Relaxed structures from a DFT study of interstitial Ti in GaAlAs2 (P-4m2)

They can include metastable forms and reference structures, such as a clean host or a free molecule. Learned potentials proposed many of the starting structures, and made any amorphous part.

A periodic cell (Al12As24Ga12Ti, charge +4), relaxed in r2SCAN:
49
Lattice="-4.0142 -8.0284 -5.6691 4.0142 -8.0284 5.6691 -8.0284 4.0142 5.6691" pbc="T T T"
Ti -4.02 -8.048 -2.864
Al -6.139 -5.923 -2.85
As -2.022 -12.105 -1.42
As -6.021 -8.041 -1.441
As -1.997 -8.049 -1.447
As -6.029 -4.004 -1.408
As -2.037 -3.994 -1.407
Ga -8.036 -4.017 -0.006
Ga -4.038 -4.044 0.005
Ga -4.005 -8.051 0.148
As 0.001 -14.058 1.417
As -4.01 -10.089 1.423
As -0.017 -10.073 1.448
As -7.979 -6.031 1.384
As -4.01 -6.018 1.433
As -0.009 -6.038 1.431
As -7.993 -2.018 1.385
As -4.046 -2.021 1.378
As -0.003 -2.037 1.415
Al -6.023 -10.049 2.817
Al -2.025 -10.037 2.849
Al -9.923 -6.15 2.816
Al -6.011 -6.065 2.844
Al -2.013 -6.059 2.843
Al -2.126 -2.142 2.825
Al -6.019 -2.04 2.82
Al -9.919 -1.917 2.819
As -5.986 -12.064 4.21
As -5.983 -8.069 4.236
As -2.006 -8.046 4.239
As 1.966 -8.049 4.217
As -6.009 -4.043 4.211
As -6.004 -0.006 4.192
As -2.018 -4.068 4.256
Ga -8.004 -7.91 5.547
Ga -8.013 -0.159 5.55
Ga -3.989 -8.028 5.661
Ga -0.018 -8.044 5.652
Ga -4.025 -4.06 5.661
Ga -7.874 -4.049 5.748
Ga -0.018 -4.028 5.655
Ga -4.14 -0.044 5.747
As -0.03 -6.039 7.044
As -4.018 -6.043 7.07
As -3.996 -2.06 7.068
Al -5.994 -6.035 8.476
Al -2.021 -6.025 8.461
Al -5.995 -2.037 8.472
Ga -4.012 -4.034 11.145

A periodic cell (Al12As24Ga12Ti, charge +2, atomic moments summing to 1.5 μB), relaxed in r2SCAN:
49
Lattice="-4.0142 -8.0284 -5.6691 4.0142 -8.0284 5.6691 -8.0284 4.0142 5.6691" pbc="T T T"
Al -6.012 -6.097 -2.861
Al -2.026 -10.189 -2.719
Al -1.967 -5.913 -2.738
As -5.881 -4.036 -1.532
As -2.007 -12.153 -1.366
As -6.036 -8.052 -1.417
As -2 -8.043 -1.446
As -1.982 -3.949 -1.384
Ga -7.8 -4.023 -0.133
Ga -4.039 -8.056 -0.01
Ga -3.981 -4.033 0.035
Ti -10.027 -4.038 1.325
As 0.042 -14.081 1.406
As -4.009 -10.064 1.402
As 0.005 -10.051 1.38
As -4.009 -6.054 1.401
As -0.015 -6.051 1.398
As -8.048 -6.028 1.403
As -8.014 -2.028 1.386
As -4.015 -2.02 1.414
As 0 -2.037 1.433
Al -6.008 -10.034 2.824
Al -1.995 -10.018 2.785
Al -6.01 -6.021 2.821
Al -2.01 -6.043 2.827
Al -6.004 -2.044 2.838
Al -2.03 -2.023 2.857
As -2.026 -8.05 4.226
As -6.018 -8.034 4.217
As 1.888 -8.05 4.173
As -5.994 -4.036 4.233
As -1.995 -4.041 4.229
As -6.02 -0.036 4.237
As -6.016 -12.065 4.256
Ga 3.807 -8.079 5.566
Ga -4.023 -8.019 5.635
Ga -7.982 -4.031 5.64
Ga -7.985 -8.038 5.652
Ga -0.063 -8.047 5.682
Ga -0.029 -4.051 5.686
Ga -3.989 -4.032 5.656
Ga -7.988 -0.036 5.671
Ga -4.033 -0.045 5.664
As -3.995 -6.033 7.081
As -0.001 -6.049 7.097
As -4.005 -2.041 7.09
Al -6.017 -6.038 8.447
Al -2.004 -6.068 8.51
Al -6.027 -2.026 8.454

A periodic cell (Al12As24Ga12Ti), relaxed in r2SCAN:
49
Lattice="-4.0142 -8.0284 -5.6691 4.0142 -8.0284 5.6691 -8.0284 4.0142 5.6691" pbc="T T T"
Al -5.998 -6.045 -2.842
Al -2.006 -10.272 -2.749
Al -1.951 -5.771 -2.745
As -1.961 -8.015 -1.574
As -5.968 -4.01 -1.458
As -6.038 -8.025 -1.42
As -1.992 -12.149 -1.285
As -1.993 -3.903 -1.278
Ga -3.973 -8.037 -0.078
Ga -7.97 -3.986 -0.124
Ga -4.027 -4.003 0.072
Ti -10.028 -4.01 1.319
As -4.001 -10.014 1.387
As 0.009 -10.014 1.408
As -8.095 -6.084 1.44
As -4.013 -6.051 1.403
As 0.003 -6.057 1.42
As -8.071 -1.923 1.44
As 0.085 -14.018 1.489
As 0.025 -2.07 1.527
As -4.034 -1.994 1.456
Al -6.016 -10.003 2.775
Al -2.004 -10.015 2.811
Al -6.043 -6.023 2.797
Al -2.008 -6.033 2.833
Al -6.055 -1.993 2.843
Al -2.019 -2.017 2.875
As -6.057 -12.023 4.084
As -6.034 -8.024 4.205
As -2.018 -8.035 4.247
As 1.972 -8.036 4.249
As -6.006 -4.018 4.208
As -6.04 0.005 4.239
As -2.008 -4.034 4.255
Ga 3.952 -8.078 5.611
Ga -4.051 -8.01 5.634
Ga -8.007 -4.014 5.619
Ga -7.954 -8.034 5.721
Ga -0.028 -8.038 5.686
Ga -4.017 -4.026 5.671
Ga -0.029 -4.041 5.722
Ga -7.965 -0.001 5.747
Ga -4.052 -0.016 5.656
As -0.002 -6.052 7.115
As -4.03 -6.032 7.066
As -4.028 -2.013 7.064
Al -6.012 -6.017 8.5
Al -2.031 -6.044 8.481
Al -6.009 -2.016 8.506

A periodic cell (Al12As24Ga12Ti, atomic moments summing to 1.4 μB), relaxed in r2SCAN:
49
Lattice="-4.0142 -8.0284 -5.6691 4.0142 -8.0284 5.6691 -8.0284 4.0142 5.6691" pbc="T T T"
As -4.132 -6.311 -4.05
Al -1.993 -10.052 -2.789
Al -6.127 -6.032 -2.767
Al -2.055 -6.062 -2.75
As -1.915 -12.056 -1.392
As -1.986 -8.055 -1.37
As -6.058 -8.04 -1.385
As -6.009 -3.994 -1.433
As -1.997 -4.016 -1.434
Ga -3.954 -12.053 -0.037
Ga -4.023 -8.023 0.013
Ga 0.003 -8.025 0.043
Ga 0.002 -4.069 0.019
Ga -8 -4.049 -0.021
Ga -3.986 -3.997 -0.012
Ga -0.099 -0.141 0.084
As -3.979 -10.063 1.374
As 0 -10.009 1.434
As -8.062 -6.014 1.399
As -4.003 -5.987 1.393
As -8.033 -2.021 1.439
As -4.009 -2.003 1.422
As 0.015 -6.04 1.451
As 0.013 -2.105 1.463
Al -5.989 -10.003 2.716
Al -6.033 -5.892 2.747
Al -2.007 -10.022 2.819
Al 1.993 -10.045 2.826
Al -2.013 -6.013 2.833
Al 2.029 -6.02 2.87
Al -5.992 -1.961 2.86
Al -2.009 -2.004 2.852
As -5.827 -7.924 3.963
As -6.052 -12.017 4.206
As 2.008 -8.05 4.25
As -1.966 -8.028 4.235
As -6.046 -3.968 4.244
As -1.988 -4.017 4.246
As -6.034 0.042 4.245
Ga -3.977 -7.946 5.586
Ga -4.009 -4.003 5.64
Ti -6.182 -9.856 5.719
Ga -7.888 -8.012 5.734
Ga 0.015 -8.037 5.679
Ga -4.033 -0.019 5.693
As -4.044 -6.002 7.063
As -0.028 -6.017 7.074
As -4.035 -2.027 7.081
Al -2.042 -6.018 8.459

A periodic cell (Al12As24Ga12Ti, atomic moments summing to 2.3 μB), relaxed in r2SCAN:
49
Lattice="-4.0142 -8.0284 -5.6691 4.0142 -8.0284 5.6691 -8.0284 4.0142 5.6691" pbc="T T T"
Al -1.998 -10.023 -2.817
Al -6.129 -6.033 -2.763
Al -2.038 -5.99 -2.758
As -1.982 -12.042 -1.419
As -6.043 -8.045 -1.392
As -1.996 -8.022 -1.409
As -6.011 -4 -1.422
As -2.003 -3.983 -1.403
Ga -4 -12.043 -0.012
Ga -8.034 -8.04 0.033
Ga -4.008 -8.028 0.002
Ga 0.004 -8.027 0.019
Ga -8.011 -4.015 -0.042
Ga -4.004 -3.998 0.008
Ga 0.004 -4.013 0.019
Ga -0.026 -0.031 0.021
Ga -0.01 -12.053 0.054
As -3.993 -10.041 1.399
As 0.011 -10.037 1.427
As -8.055 -6 1.397
As -4.008 -6.013 1.411
As 0.016 -6.019 1.429
As -4.009 -1.997 1.423
As 0.011 -2.012 1.439
As -8.007 -1.98 1.477
As -0.122 -14.086 1.568
Al -5.981 -10.065 2.794
Al -2.002 -10.042 2.823
Al -1.999 -6.014 2.827
Al -6.04 -5.948 2.767
Al -2.003 -2.001 2.839
Al -5.979 -2.014 2.878
As -6.027 -12.151 4.14
As -5.988 -7.947 4.141
As -1.972 -8.031 4.217
As 2.021 -8.036 4.238
As -1.999 -4.014 4.238
As -6.022 -4.019 4.256
As -6.021 -0.012 4.264
Ga -3.963 -7.971 5.607
Ti -6.085 -10.026 5.659
Ga 0.025 -8.037 5.659
Ga -3.996 -4.01 5.668
As -4.025 -6.025 7.068
As -0.02 -6.032 7.064
As -4.006 -2.02 7.099
Al -2.023 -6.106 8.451
Al -6.014 -6.023 8.5
Al -6.003 -2.006 8.517

A periodic cell (Al12As24Ga12Ti, charge -2), relaxed in r2SCAN:
49
Lattice="-4.0142 -8.0284 -5.6691 4.0142 -8.0284 5.6691 -8.0284 4.0142 5.6691" pbc="T T T"
Al -5.98 -6.041 -2.844
Al -2.009 -5.892 -2.767
Al -2.049 -10.146 -2.748
As -1.982 -8.008 -1.476
As -5.961 -4.018 -1.453
As -6.017 -8.04 -1.44
As -2.011 -12.088 -1.342
As -1.968 -3.971 -1.333
Ga -3.978 -8.032 -0.05
Ga -7.943 -3.99 -0.085
Ga 0.036 -12.034 0.05
Ga -8.031 -8.017 -0.004
Ga -4.022 -12.064 0.056
Ga -3.987 -4.022 0.052
Ti -10.029 -4.012 1.303
As -4.02 -10.012 1.413
As 0.012 -10.006 1.424
As -4.045 -6.048 1.435
As 0.003 -6.042 1.416
As -4.031 -2.008 1.448
As -8.078 -1.923 1.432
As 0.042 -13.986 1.466
As -8.121 -6.096 1.466
As 0.001 -2.045 1.474
Al -6.032 -10.03 2.806
Al -2.006 -10.022 2.819
Al -6.088 -6.033 2.827
Al -2.007 -6.028 2.829
Al -6.071 -1.984 2.834
Al -1.989 -2.03 2.858
As -6.012 -12.053 4.094
As -6.041 -8.038 4.224
As -2.006 -8.03 4.244
As 1.993 -8.033 4.206
As -6.024 -4.009 4.217
As -6.019 0.003 4.245
As -2.011 -4.034 4.261
Ga -4.04 -8.03 5.644
Ga 0.009 -8.05 5.669
Ga -8.021 -4.012 5.652
Ga -4.021 -4.026 5.681
Ga -7.962 0.014 5.743
As 0.008 -6.072 7.103
As -4.021 -6.044 7.066
As -4.029 -2.003 7.061
Al -6.003 -6.051 8.503
Al -2.009 -6.051 8.475
Al -6.013 -1.983 8.492
Ga -4.044 -4.017 11.244

A periodic cell (Al12As24Ga12Ti, charge -1, atomic moments summing to 0.9 μB), relaxed in r2SCAN:
49
Lattice="-4.0142 -8.0284 -5.6691 4.0142 -8.0284 5.6691 -8.0284 4.0142 5.6691" pbc="T T T"
Al -5.99 -6.041 -2.846
Al -1.982 -5.844 -2.753
Al -2.01 -10.202 -2.746
As -1.964 -8.013 -1.52
As -5.957 -4.011 -1.465
As -6.03 -8.027 -1.424
As -2 -12.117 -1.314
As -1.981 -3.94 -1.305
Ga -3.973 -8.03 -0.059
Ga -7.951 -3.999 -0.12
Ga -4.008 -4.007 0.064
Ti -10.027 -4.013 1.297
As -4.01 -10.012 1.399
As 0.013 -10.014 1.412
As -8.094 -6.094 1.447
As -4.028 -6.044 1.419
As -0.002 -6.049 1.421
As -8.073 -1.93 1.444
As 0.059 -14 1.475
As 0.016 -2.06 1.508
As -4.033 -1.998 1.455
Al -6.024 -10.014 2.786
Al -2.002 -10.016 2.811
Al -6.061 -6.028 2.814
Al -2.011 -6.03 2.835
Al -6.062 -1.989 2.844
Al -2.005 -2.018 2.868
As -6.04 -12.034 4.078
As -6.034 -8.03 4.215
As -2.018 -8.035 4.248
As 1.972 -8.036 4.222
As -6.013 -4.015 4.216
As -6.034 0.008 4.241
As -2.009 -4.03 4.258
Ga 3.957 -8.056 5.591
Ga -4.049 -8.025 5.649
Ga -8.008 -4.014 5.643
Ga -7.973 -8.032 5.717
Ga -0.014 -8.043 5.678
Ga -4.017 -4.024 5.68
Ga -0.017 -4.037 5.723
Ga -7.968 0.007 5.747
Ga -4.041 -0.005 5.659
As 0.001 -6.061 7.108
As -4.028 -6.038 7.065
As -4.03 -2.005 7.064
Al -6.009 -6.037 8.5
Al -2.021 -6.043 8.477
Al -6.015 -2 8.501

A periodic cell (Al12As24Ga12Ti, charge +1, atomic moments summing to 2.1 μB), relaxed in r2SCAN:
49
Lattice="-4.0142 -8.0284 -5.6691 4.0142 -8.0284 5.6691 -8.0284 4.0142 5.6691" pbc="T T T"
Al -6.005 -6.078 -2.854
Al -1.993 -10.185 -2.735
Al -1.982 -5.909 -2.741
As -1.993 -8.042 -1.451
As -5.923 -4.036 -1.492
As -2.013 -12.144 -1.366
As -6.023 -8.051 -1.426
As -1.984 -3.952 -1.367
Ga -7.886 -4.04 -0.133
Ga -4.015 -8.053 -0.019
Ga -3.991 -4.03 0.04
Ti -10.026 -4.035 1.34
As 0.036 -14.058 1.428
As -4.007 -10.058 1.399
As 0.007 -10.052 1.388
As -8.04 -6.065 1.415
As -4.008 -6.054 1.411
As -0.006 -6.045 1.397
As -8.028 -2.013 1.407
As -4.016 -2.019 1.425
As 0.013 -2.032 1.449
Al -6.017 -10.036 2.803
Al -1.997 -10.033 2.796
Al -6.018 -6.036 2.82
Al -2.002 -6.043 2.827
Al -6.021 -2.037 2.836
Al -2.012 -2.024 2.85
As -6.03 -12.065 4.177
As -2.019 -8.053 4.227
As -6.024 -8.047 4.217
As 1.925 -8.049 4.191
As -6.004 -4.039 4.226
As -2 -4.04 4.232
As -6.02 -0.028 4.23
Ga 3.885 -8.058 5.554
Ga -4.028 -8.041 5.637
Ga -7.998 -4.032 5.641
Ga -4.025 -0.035 5.646
Ga -7.995 -8.051 5.661
Ga -0.043 -8.054 5.673
Ga -0.027 -4.054 5.689
Ga -4.001 -4.038 5.655
Ga -7.981 -0.01 5.686
As 0.006 -6.061 7.093
As -4.007 -6.046 7.068
As -4.014 -2.032 7.07
Al -2.005 -6.07 8.485
Al -6.014 -6.04 8.461
Al -6.023 -2.026 8.462

A periodic cell (Al12As24Ga12Ti, charge +3, atomic moments summing to 0.8 μB), relaxed in r2SCAN:
49
Lattice="-4.0142 -8.0284 -5.6691 4.0142 -8.0284 5.6691 -8.0284 4.0142 5.6691" pbc="T T T"
Ti -4.014 -8.055 -2.87
Al -6.125 -5.948 -2.861
As -2.013 -12.096 -1.419
As -1.991 -8.052 -1.396
As -6.04 -8.047 -1.409
As -6.031 -4.017 -1.416
As -2.031 -4.011 -1.422
Ga -8.039 -4.02 -0.009
Ga -4.032 -4.047 -0.006
Ga -4.008 -8.058 0.14
As -0.004 -14.012 1.411
As -4.014 -10.092 1.434
As -0.008 -10.05 1.439
As -7.986 -6.028 1.391
As -4.01 -6.019 1.43
As -0.001 -6.046 1.431
As 0.001 -2.083 1.409
As -7.995 -2.02 1.383
As -4.042 -2.023 1.372
Al -6.029 -10.054 2.822
Al -2.017 -10.047 2.841
Al -9.935 -6.134 2.814
Al -6.007 -6.054 2.839
Al -2.01 -6.052 2.837
Al -2.113 -2.124 2.816
Al -6.016 -2.039 2.817
Al -9.941 -1.941 2.802
As -6.007 -12.063 4.223
As -5.99 -8.062 4.231
As 1.981 -8.054 4.223
As -2.008 -8.049 4.229
As -2.009 -4.059 4.25
As -5.993 -4.038 4.214
As -6.012 -0.009 4.194
Ga -0.016 -8.046 5.644
Ga -8.003 -7.911 5.569
Ga -8.016 -0.16 5.559
Ga -3.993 -8.03 5.657
Ga -7.904 -4.036 5.703
Ga -4.015 -4.049 5.661
Ga -0.009 -4.028 5.656
Ga -4.119 -0.031 5.722
As -0.034 -6.044 7.045
As -4.018 -6.041 7.069
As -4.002 -2.047 7.071
Al -5.998 -6.039 8.479
Al -2.025 -6.025 8.469
Al -5.996 -2.037 8.481
Ga -4.02 -4.035 11.205

A periodic cell (Al12As24Ga12Ti, charge +4), relaxed in r2SCAN:
49
Lattice="-4.0142 -8.0284 -5.6691 4.0142 -8.0284 5.6691 -8.0284 4.0142 5.6691" pbc="T T T"
Al -6.04 -6.066 -2.843
As -6.071 -4.061 -1.452
As -2.042 -12.077 -1.4
As -6.08 -8.071 -1.443
As -2.023 -8.076 -1.419
As -2.021 -4.065 -1.41
Ga -4.159 -8.213 0.003
Ti -2.023 -6.071 -0.009
Ga -8.067 -4.059 -0.024
Ga -4.16 -3.928 0.002
As -0.054 -14.1 1.387
As -0.03 -10.14 1.439
As -8.016 -6.057 1.39
As -4.015 -6.065 1.424
As -0.015 -6.074 1.422
As -8.005 -2.068 1.39
As -0.029 -2.008 1.448
As -4.038 -10.119 1.457
As -4.027 -2.019 1.456
Al -10.047 -2.06 2.645
Al -2.032 -10.065 2.847
Al -10.024 -6.171 2.752
Al -6.047 -2.055 2.839
Al -6.054 -10.102 2.85
Al -6.124 -6.096 2.91
Al -2.028 -2.073 2.86
Al -2.016 -6.074 3.022
As -6.042 -12.098 4.24
As -6.015 -8.103 4.249
As -5.979 -4.059 4.235
As -5.99 -0.051 4.227
As -2.016 -8.111 4.291
As 1.969 -8.098 4.279
As -2.017 -4.036 4.297
Ga -8.026 -8.09 5.637
Ga -8.025 3.975 5.639
Ga -4.035 -8.073 5.678
Ga -0.019 -8.05 5.703
Ga -7.917 -4.195 5.666
Ga -4.017 -4.08 5.715
Ga -0.014 -4.083 5.702
Ga -4.031 -0.067 5.694
Ga -7.902 0.073 5.676
As -4.005 -6.093 7.097
As -0.011 -6.069 7.107
As -4.034 -2.065 7.093
Al -6.019 -5.971 8.424
Al -2.008 -6.058 8.508
Al -5.935 -2.063 8.589

A periodic cell (Al12As24Ga12Ti, charge +3, atomic moments summing to 0.8 μB), relaxed in r2SCAN:
49
Lattice="-4.0142 -8.0284 -5.6691 4.0142 -8.0284 5.6691 -8.0284 4.0142 5.6691" pbc="T T T"
Al -5.992 -6.005 -2.806
As -1.966 -12.084 -1.437
As -6.019 -8.027 -1.428
As -1.951 -7.992 -1.422
As -5.984 -4.047 -1.36
As -1.996 -4.034 -1.386
Ti -1.984 -10.043 0.009
Ga -8.013 -8.01 0.006
Ga -4.076 -7.921 0.005
Ga -12 -4.021 -0.005
Ga -8.005 -4.013 0.025
Ga -3.983 -4.003 0.049
As -7.99 -6.021 1.432
As -7.97 -2.024 1.439
As -3.983 -2.006 1.447
As -0.013 -2.012 1.4
As 0.02 -14.096 1.455
As -3.987 -10.028 1.467
As 0.044 -10.042 1.463
As -3.981 -6.004 1.471
As 0.019 -5.979 1.457
Al -10.039 -6.022 2.712
Al -1.982 -2.002 2.843
Al -9.987 -1.922 2.772
Al -6.077 -10.048 2.927
Al -6.005 -6.017 2.856
Al -1.976 -6.032 2.872
Al -5.977 -1.996 2.859
Al -1.966 -10.038 3.028
As -2.007 -4.005 4.247
As -5.977 -12.063 4.266
As -5.952 -8.018 4.264
As -1.975 -8.001 4.31
As 2.029 -8.023 4.276
As -5.965 -4.015 4.252
As -5.991 -0.003 4.262
Ga -7.919 -8.159 5.675
Ga -3.975 -8.036 5.727
Ga 0.037 -8.041 5.71
Ga -0.066 -4.122 5.683
Ga -3.988 -4.03 5.701
Ga -7.906 -3.901 5.686
Ga -7.988 0 5.66
As -3.979 -6.022 7.113
As 0.03 -6.047 7.137
As -3.959 -1.995 7.075
Al -5.97 -2.099 8.439
Al -1.985 -6.034 8.532
Al -5.912 -6.03 8.58

A periodic cell (Al24As48Ga24Ti, charge -1, atomic moments summing to 1 μB), relaxed in r2SCAN:
97
Lattice="8.0284 0 -11.3381 4.0142 12.0426 -5.6691 8.0284 4.0142 11.3381" pbc="T T T"
Al 10.057 10.041 -14.168
As 10.033 8.036 -12.776
As 14.05 12.048 -12.838
As 10.031 12.053 -12.775
Ga 8.047 4.022 -11.359
Ga 12.047 12.04 -11.382
Ga 12.011 8.015 -11.313
Ga 8.033 12.038 -11.341
As 8.064 2.064 -9.887
As 8.034 6.022 -9.926
As 12.036 6.005 -9.906
As 8.038 10.028 -9.93
As 12.047 10.052 -9.927
As 16.05 14.039 -9.923
Al 6.048 2.011 -8.509
Al 10.03 6.028 -8.506
Al 10.041 10.021 -8.532
Al 14.048 10.043 -8.517
Al 10.043 2.161 -8.438
As 6.015 12.079 -7.239
As 6.022 4.025 -7.111
As 6.027 8.043 -7.12
As 10.031 8.04 -7.098
As 14.041 8.041 -7.113
As 14.064 12.048 -7.095
As 10.118 12.052 -7.149
As 10.038 4.09 -7.012
Ga 8.131 12.048 -5.827
Ga 7.998 4.027 -5.65
Ga 4.043 8.027 -5.678
Ga 8.014 8.031 -5.683
Ga 12.041 8.039 -5.687
Ga 12.075 12.041 -5.656
Ga 16.072 12.046 -5.683
Ga 12.072 4.026 -5.643
Ti 6.03 12.039 -4.387
As 4.024 2.022 -4.269
As 8.035 2.004 -4.259
As 4.018 6.027 -4.26
As 16.053 10.046 -4.26
As 8.025 6.042 -4.241
As 12.045 6.048 -4.242
As 4.049 9.996 -4.199
As 7.995 9.994 -4.194
As 12.029 10.036 -4.239
As 12.044 14.06 -4.243
As 16.073 14.051 -4.245
Al 6.026 2.027 -2.865
Al 14.059 6.056 -2.856
Al 10.034 2.008 -2.839
Al 6.019 6.018 -2.843
Al 10.035 6.035 -2.832
Al 10.015 10.032 -2.83
Al 14.048 10.035 -2.845
Al 14.059 14.052 -2.839
Al 6.025 9.873 -2.743
As 2.008 4.031 -1.453
As 13.969 4.022 -1.482
As 6.023 4.018 -1.432
As 10.022 4.021 -1.432
As 10.045 8.037 -1.413
As 14.059 8.041 -1.422
As 10.036 12.047 -1.443
As 14.043 12.044 -1.438
As 6.021 7.95 -1.33
Ga 15.953 4.014 -0.143
Ga 4.001 4.018 -0.029
Ga 8.022 4.014 -0.008
Ga 12.01 4.016 0.009
Ga 8.057 8.014 0.033
Ga 12.051 8.021 -0.002
Ga 8.025 12.038 -0.042
Ga 12.037 12.041 -0.022
Ga 16.057 12.034 -0.022
As 3.993 2.064 1.447
As 8.04 6.008 1.443
As 12.058 6.026 1.433
As 12.047 10.042 1.412
As 8.03 10.054 1.419
As 12.041 14.048 1.405
Al 6.01 2.009 2.826
Al 6.02 6.017 2.833
Al 10.05 6.018 2.841
Al 10.041 10.047 2.82
Al 14.057 10.037 2.816
Al 10.035 14.026 2.807
Al 14.053 14.051 2.794
As 6.027 4.014 4.244
As 10.045 4.016 4.248
As 10.034 8.045 4.226
As 10.056 12.047 4.247
Ga 8.021 8.041 5.637
Ga 12.045 8.034 5.642
Ga 8.033 4.02 5.66
As 8.027 6.048 7.067
Al 10.041 6.059 8.451
Al 10.036 10.051 8.48

A periodic cell (Al24As48Ga24Ti, charge +4), relaxed in r2SCAN:
97
Lattice="8.0284 0 -11.3381 4.0142 12.0426 -5.6691 8.0284 4.0142 11.3381" pbc="T T T"
Ti 12.05 12.038 -14.177
As 10.035 12.039 -12.763
As 14.065 12.04 -12.762
As 10.041 7.983 -12.731
Ga 12.059 8.01 -11.333
Ga 12.05 12.038 -11.166
As 8.037 2.011 -9.922
As 8.039 6.033 -9.889
As 12.061 6.019 -9.916
As 8.048 10.011 -9.908
As 12.052 9.994 -9.893
As 16.052 14.076 -9.919
Al 10.164 2.121 -8.507
Al 10.068 6.037 -8.508
Al 10.04 10.036 -8.476
Al 14.065 10.034 -8.476
Al 14.07 14.042 -8.475
As 10.055 4.048 -7.066
As 6.03 4.053 -7.062
As 6.06 8.035 -7.093
As 10.056 8.025 -7.091
As 14.055 8.023 -7.094
As 6.075 12.04 -7.12
As 10.056 12.039 -7.083
As 14.05 12.038 -7.087
Ga 8.048 4.024 -5.662
Ga 12.089 4.038 -5.672
Ga 8.066 7.997 -5.672
Ga 12.062 8.026 -5.67
Ga 8.061 12.037 -5.671
Ga 12.058 12.037 -5.655
Ga 16.038 12.012 -5.666
As 12.05 6.025 -4.251
As 4.022 10.021 -4.251
As 8.079 10.025 -4.276
As 12.05 10.026 -4.257
As 12.052 14.045 -4.255
As 16.025 14.043 -4.277
As 4.038 2.027 -4.244
As 8.041 2.04 -4.222
As 4.027 6.005 -4.221
As 8.05 6.014 -4.246
As 16.052 10.02 -4.249
Al 14.064 6.026 -2.87
Al 6.027 2.001 -2.806
Al 6.054 5.998 -2.839
Al 10.057 6.012 -2.836
Al 6.15 9.914 -2.837
Al 10.068 10.014 -2.834
Al 14.047 10.033 -2.849
Al 17.951 13.925 -2.838
Al 14.037 14.027 -2.835
As 14.016 4.016 -1.451
As 10.063 12.04 -1.455
As 2.046 4.003 -1.423
As 6.043 4.01 -1.419
As 10.04 4.014 -1.425
As 6.039 7.987 -1.397
As 10.047 8.017 -1.431
As 14.025 8.012 -1.433
As 14.047 12.027 -1.43
Ga 16.054 8.199 -0.126
Ga 4.051 4.034 -0.001
Ga 8.046 4.007 0.006
Ga 12.03 4.013 -0.008
Ga 8.069 8.001 0
Ga 12.03 8.05 -0.004
Ga 12.057 12.038 -0.001
Ga 16.032 12.035 -0.01
Ga 8.219 12.039 0.114
As 4.064 2.007 1.395
As 8.034 6.011 1.417
As 12.012 6.024 1.393
As 8.021 10.006 1.421
As 12.034 10.04 1.416
As 12.047 14.051 1.397
Al 6.054 2.024 2.837
Al 6.038 6.03 2.832
Al 10.022 6.041 2.833
Al 13.939 6.139 2.831
Al 10.04 10.028 2.832
Al 14.031 10.042 2.817
Al 10.056 14.044 2.809
Al 14.035 14.038 2.811
As 6.037 4.023 4.234
As 10.022 4.014 4.21
As 10.027 8.035 4.247
As 10.004 12.053 4.238
Ga 12.041 11.87 5.544
Ga 8.023 4.021 5.663
Ga 8.02 8.028 5.661
Ga 12.02 8.033 5.655
Ga 11.87 4.011 5.771
As 8.039 6.021 7.073
Al 10.027 6.028 8.479
Al 10.019 10.022 8.485
Ga 8.036 4.009 11.158

A periodic cell (Al24As48Ga24Ti, charge +2, atomic moments summing to 1.5 μB), relaxed in r2SCAN:
97
Lattice="8.0284 0 -11.3381 4.0142 12.0426 -5.6691 8.0284 4.0142 11.3381" pbc="T T T"
As 10.029 8.033 -12.758
As 10.014 12.041 -12.753
As 14.054 12.042 -12.781
Ga 12.015 8.014 -11.322
Ga 12.012 12.043 -11.349
As 8.026 2.018 -9.915
As 8.026 6.024 -9.917
As 12.041 6.011 -9.903
As 8.024 10.04 -9.915
As 12.064 10.034 -9.934
As 16.042 14.04 -9.929
Al 10.029 6.054 -8.511
Al 6.021 10.014 -8.5
Al 10.047 10.006 -8.545
Al 14.056 10.029 -8.496
Al 10.021 2.146 -8.396
As 10.183 12.044 -7.179
As 6.019 4.012 -7.093
As 6.021 8.015 -7.099
As 10.034 8.047 -7.084
As 14.053 8.026 -7.086
As 6.037 12.042 -7.057
As 14.074 12.042 -7.096
As 10.042 4.104 -7.025
Ga 8.271 12.049 -5.788
Ga 8 4.029 -5.652
Ga 8.013 8.017 -5.687
Ga 12.048 8.03 -5.676
Ga 16.066 12.035 -5.666
Ga 12.078 4.022 -5.641
Ga 12.114 12.042 -5.635
As 8.047 2.009 -4.265
As 4.013 10.018 -4.251
As 8.018 10.054 -4.255
Ti 6.023 12.043 -4.337
As 4.006 2.007 -4.248
As 4.008 6.012 -4.247
As 8.023 6.035 -4.237
As 12.04 6.035 -4.246
As 12.039 10.027 -4.246
As 16.044 10.034 -4.248
As 16.055 14.042 -4.249
As 12.039 14.057 -4.247
Al 6.029 2.039 -2.876
Al 14.051 6.064 -2.86
Al 2.005 2.028 -2.832
Al 10.037 2.008 -2.828
Al 6.012 5.991 -2.843
Al 10.036 6.024 -2.834
Al 14.046 10.037 -2.828
Al 10.048 10.052 -2.817
Al 18.05 10.052 -2.848
Al 10.05 14.039 -2.816
Al 14.048 14.051 -2.831
Al 18.043 14.058 -2.819
Al 6.001 9.896 -2.726
As 13.93 4.013 -1.504
As 2.002 4.031 -1.434
As 6.015 3.999 -1.414
As 10.017 4.018 -1.426
As 6.03 7.94 -1.355
As 10.025 8.032 -1.431
As 14.046 8.032 -1.411
As 10.056 12.046 -1.408
As 14.045 12.046 -1.427
Ga 15.831 4.011 -0.082
Ga 3.994 4.034 -0.019
Ga 8.022 4.019 0.002
Ga 11.989 4.014 0.026
Ga 8.062 8.019 0.037
Ga 12.031 8.038 -0.006
Ga 16.063 8.058 -0.021
Ga 8.06 12.034 -0.001
Ga 12.066 12.043 0.018
Ga 16.04 12.046 -0.005
As 4.007 1.997 1.415
As 8.039 6.01 1.436
As 12.043 6.031 1.414
As 8.026 10.038 1.424
As 12.037 10.033 1.421
As 12.048 14.061 1.425
Al 6.029 6.027 2.838
Al 10.045 6.019 2.842
Al 10.037 10.036 2.836
Al 14.042 10.023 2.822
Al 10.03 14.008 2.802
Al 14.028 6.011 2.85
As 6.019 4.016 4.24
As 10.031 4.013 4.245
As 10.025 8.029 4.241
As 10.038 12.041 4.252
Ga 12.051 12.005 5.645
Ga 8.028 4.014 5.659
Ga 12.018 4.014 5.674
Ga 8.031 8.029 5.673
Ga 12.026 8.028 5.656
As 8.033 6.013 7.089
